Relaxed point defects in Zr6SiAl2Fe9 (P63/mcm)

Each is one defect in a periodic cell, named by the atoms that it adds and removes. Nearby atoms may have rearranged, and its site needn't be the most stable one. Unless it was free, the lattice is the bulk crystal's, which may come from another functional.

One Zr vacancy (Al8Fe36Si4Zr23, net moment 0.1 μB), relaxed in r2SCAN:
71
Lattice="4.3598 7.5514 0 -8.7196 0 0 0 0 16.468" pbc="T T T"
Si -0.119 0 0.011
Al -4.309 2.6 0.01
Al 0.051 4.951 0.01
Zr -1.441 2.506 0.503
Zr -5.801 5.046 0.503
Fe -3.586 1.256 2.049
Fe 0.699 1.266 2.047
Fe -3.661 6.286 2.047
Fe 0.774 6.295 2.049
Fe -1.503 0 2.071
Fe -5.837 2.547 2.05
Fe 0.762 3.704 2.073
Fe -3.598 3.847 2.073
Fe -1.477 5.005 2.05
Zr -5.833 0 3.346
Zr -1.444 2.498 3.617
Zr 2.916 5.053 3.617
Si 0 0 4.117
Al -4.363 2.514 4.118
Al -0.003 5.037 4.118
Zr -2.899 0 4.623
Zr -7.27 2.473 4.622
Zr -2.91 5.078 4.622
Fe -7.248 0 6.168
Fe -5.115 1.218 6.172
Fe -0.735 1.27 6.185
Fe -2.861 2.515 6.186
Fe -0.745 3.735 6.187
Fe -5.104 3.817 6.187
Fe 1.499 5.037 6.186
Fe -0.755 6.333 6.172
Fe 3.624 6.281 6.185
Zr -2.89 0 7.694
Zr -7.275 2.497 7.696
Zr -2.916 5.054 7.696
Si -0.001 0 8.229
Al -4.361 2.517 8.23
Al -0.001 5.035 8.23
Zr -5.836 0 8.755
Zr -1.443 2.5 8.768
Zr 2.916 5.052 8.768
Fe -1.471 0 10.283
Fe -3.61 1.222 10.278
Fe 0.732 1.271 10.278
Fe -5.86 2.513 10.278
Fe 0.745 3.733 10.283
Fe -3.615 3.818 10.283
Fe -1.5 5.039 10.278
Fe -3.628 6.28 10.278
Fe 0.75 6.329 10.278
Zr -5.844 0 11.815
Zr -1.441 2.495 11.847
Zr 2.918 5.057 11.847
Si -0.014 0 12.348
Al -4.359 2.525 12.35
Al 0.001 5.026 12.35
Zr -2.902 0 12.9
Zr -7.273 2.485 12.914
Zr -2.913 5.067 12.914
Fe -7.274 0 14.39
Fe -5.102 1.235 14.397
Fe -0.759 1.266 14.438
Fe -2.859 2.533 14.433
Fe -0.73 3.725 14.434
Fe -5.09 3.826 14.434
Fe 1.501 5.018 14.433
Fe -0.742 6.316 14.397
Fe 3.601 6.286 14.438
Zr -3.131 0 16.029
Zr -7.14 2.239 16.053
Zr -2.78 5.312 16.053

One Fe vacancy (Al8Fe35Si4Zr24, net moment 1.9 μB), relaxed in r2SCAN:
71
Lattice="4.3598 7.5514 0 -8.7196 0 0 0 0 16.468" pbc="T T T"
Zr -5.824 0 0.529
Zr -1.459 2.51 0.519
Zr 2.901 5.042 0.519
Fe -3.626 1.212 2.035
Fe 0.687 1.259 2.043
Fe -5.875 2.535 2.045
Fe 0.73 3.733 2.043
Fe -3.63 3.819 2.043
Fe -1.515 5.017 2.045
Fe -3.673 6.292 2.043
Fe 0.734 6.339 2.035
Zr -5.833 0 3.61
Zr -1.448 2.51 3.624
Zr -5.808 5.041 3.624
Al -4.363 2.518 4.117
Al -0.003 5.034 4.117
Si -8.683 0 4.156
Zr 1.44 2.497 4.629
Zr -2.92 5.055 4.629
Zr -2.89 0 4.654
Fe -7.24 0 6.206
Fe -5.104 1.22 6.188
Fe -0.731 1.272 6.2
Fe -2.863 2.517 6.194
Fe -0.746 3.732 6.185
Fe -5.106 3.819 6.185
Fe 1.496 5.035 6.194
Fe -5.091 6.28 6.2
Fe -0.745 6.331 6.188
Zr -2.885 0 7.715
Zr -7.272 2.5 7.705
Zr -2.912 5.052 7.705
Si -8.712 0 8.24
Al -4.359 2.519 8.235
Al 0 5.033 8.235
Zr -5.83 0 8.766
Zr -1.439 2.502 8.764
Zr -5.799 5.05 8.764
Fe -1.465 0 10.277
Fe -3.603 1.223 10.279
Fe -7.982 1.273 10.278
Fe -5.855 2.514 10.28
Fe 0.749 3.734 10.28
Fe -3.611 3.817 10.28
Fe -1.495 5.037 10.28
Fe -3.622 6.278 10.278
Fe 0.757 6.328 10.279
Zr -5.835 0 11.839
Zr -1.438 2.495 11.839
Zr -5.797 5.056 11.839
Si -8.714 0 12.346
Al -4.358 2.518 12.353
Al 0.002 5.033 12.353
Zr -2.881 0 12.86
Zr -7.274 2.497 12.865
Zr -2.915 5.055 12.865
Fe -7.239 0 14.41
Fe -5.103 1.222 14.425
Fe -0.734 1.275 14.418
Fe -2.861 2.516 14.424
Fe -0.746 3.734 14.427
Fe -5.106 3.817 14.427
Fe 1.499 5.036 14.424
Fe -5.093 6.276 14.418
Fe -0.744 6.329 14.425
Zr -2.896 0 15.922
Zr 1.438 2.505 15.948
Zr -2.922 5.047 15.948
Si -8.672 0 16.426
Al -4.365 2.518 16.465
Al -0.005 5.033 16.465

One Al vacancy (Al7Fe36Si4Zr24, net moment 0.4 μB), relaxed in r2SCAN:
71
Lattice="4.3598 7.5514 0 -8.7196 0 0 0 0 16.468" pbc="T T T"
Si 0 0 0.005
Al -4.36 2.517 0.032
Al 0 5.034 0.004
Zr -5.832 0.001 0.549
Zr -1.445 2.501 0.549
Zr 2.916 5.05 0.549
Fe -1.467 0.003 2.051
Fe -3.615 1.237 2.108
Fe -7.983 1.269 2.051
Fe -5.84 2.512 2.108
Fe 0.748 3.737 2.051
Fe -3.624 3.802 2.108
Fe -1.497 5.035 2.051
Fe -3.629 6.279 2.051
Fe 0.749 6.331 2.051
Zr -1.436 2.496 3.616
Zr 2.916 5.06 3.616
Zr -1.48 7.547 3.616
Si 0 0 4.117
Al 0 5.034 4.117
Zr 1.436 2.496 4.618
Zr -2.916 5.06 4.618
Zr 1.48 7.547 4.618
Fe -5.104 1.237 6.126
Fe -2.879 2.512 6.126
Fe -5.096 3.802 6.126
Fe -7.252 0.003 6.183
Fe -0.736 1.269 6.183
Fe -0.748 3.737 6.183
Fe 1.497 5.035 6.183
Fe -5.091 6.279 6.183
Fe -0.749 6.331 6.183
Zr -2.888 0.001 7.685
Zr 1.445 2.501 7.685
Zr -2.916 5.05 7.685
Si 0 0 8.229
Al -4.36 2.517 8.202
Al 0 5.034 8.23
Zr -1.44 2.501 8.752
Zr 2.914 5.054 8.752
Zr -1.474 7.548 8.752
Fe -3.609 1.224 10.259
Fe 0.733 1.273 10.272
Fe -5.855 2.514 10.259
Fe 0.744 3.734 10.274
Fe -3.615 3.814 10.259
Fe -1.498 5.04 10.274
Fe -3.624 6.28 10.272
Fe 0.754 6.329 10.274
Fe 2.891 7.55 10.272
Zr -5.837 0 11.838
Zr -1.442 2.496 11.838
Zr 2.919 5.055 11.838
Si 0 0 12.351
Al -4.36 2.517 12.351
Al 0 5.034 12.351
Zr -2.883 0 12.864
Zr 1.442 2.496 12.864
Zr -2.919 5.055 12.864
Fe -5.111 1.224 14.443
Fe -0.733 1.273 14.43
Fe -2.864 2.514 14.443
Fe -0.744 3.734 14.428
Fe -5.104 3.814 14.443
Fe 1.498 5.04 14.428
Fe -0.754 6.329 14.428
Fe 3.624 6.28 14.43
Fe -2.891 7.55 14.43
Zr 1.44 2.501 15.95
Zr -2.914 5.054 15.95
Zr 1.474 7.548 15.95

One Si vacancy (Al8Fe36Si3Zr24, net moment 0.2 μB), relaxed in r2SCAN:
71
Lattice="4.3598 7.5514 0 -8.7196 0 0 0 0 16.468" pbc="T T T"
Al -4.36 2.517 0.001
Al 0 5.034 0.001
Zr -5.835 0 0.539
Zr -1.442 2.498 0.539
Zr 2.917 5.053 0.539
Fe -3.609 1.223 2.045
Fe -5.856 2.514 2.045
Fe 0.745 3.737 2.045
Fe -3.615 3.814 2.045
Fe -1.496 5.037 2.045
Fe 0.751 6.328 2.045
Fe -1.464 0 2.056
Fe 0.732 1.268 2.056
Fe -3.628 6.284 2.056
Zr -5.821 0 3.613
Zr -1.45 2.511 3.613
Zr 2.91 5.041 3.613
Al -4.36 2.517 4.117
Al 0 5.034 4.117
Zr -2.899 0 4.621
Zr 1.45 2.511 4.621
Zr -2.91 5.041 4.621
Fe -7.256 0 6.178
Fe -5.11 1.223 6.189
Fe -0.732 1.268 6.178
Fe -2.864 2.514 6.189
Fe -0.745 3.737 6.189
Fe -5.105 3.814 6.189
Fe 1.496 5.037 6.189
Fe -0.751 6.328 6.189
Fe 3.628 6.284 6.178
Zr -2.885 0 7.695
Zr 1.442 2.498 7.695
Zr -2.917 5.053 7.695
Si 0 0 8.239
Al -4.36 2.517 8.233
Al 0 5.034 8.233
Zr -5.821 0 8.768
Zr -1.449 2.51 8.768
Zr 2.911 5.041 8.768
Fe -1.469 0 10.275
Fe -3.609 1.222 10.277
Fe 0.735 1.273 10.275
Fe -5.856 2.514 10.277
Fe 0.746 3.737 10.277
Fe -3.614 3.815 10.277
Fe -1.497 5.037 10.277
Fe -3.625 6.279 10.275
Fe 0.751 6.329 10.277
Zr -5.838 0 11.842
Zr -1.441 2.496 11.842
Zr 2.919 5.055 11.842
Si 0 0 12.351
Al -4.36 2.517 12.351
Al 0 5.034 12.351
Zr -2.882 0 12.86
Zr 1.441 2.496 12.86
Zr -2.919 5.055 12.86
Fe -7.25 0 14.427
Fe -5.111 1.222 14.425
Fe -0.735 1.273 14.427
Fe -2.863 2.514 14.425
Fe -0.746 3.737 14.425
Fe -5.106 3.815 14.425
Fe 1.497 5.037 14.425
Fe -0.751 6.329 14.425
Fe 3.625 6.279 14.427
Zr -2.899 0 15.934
Zr 1.449 2.51 15.934
Zr -2.911 5.041 15.934
Si 0 0 16.463
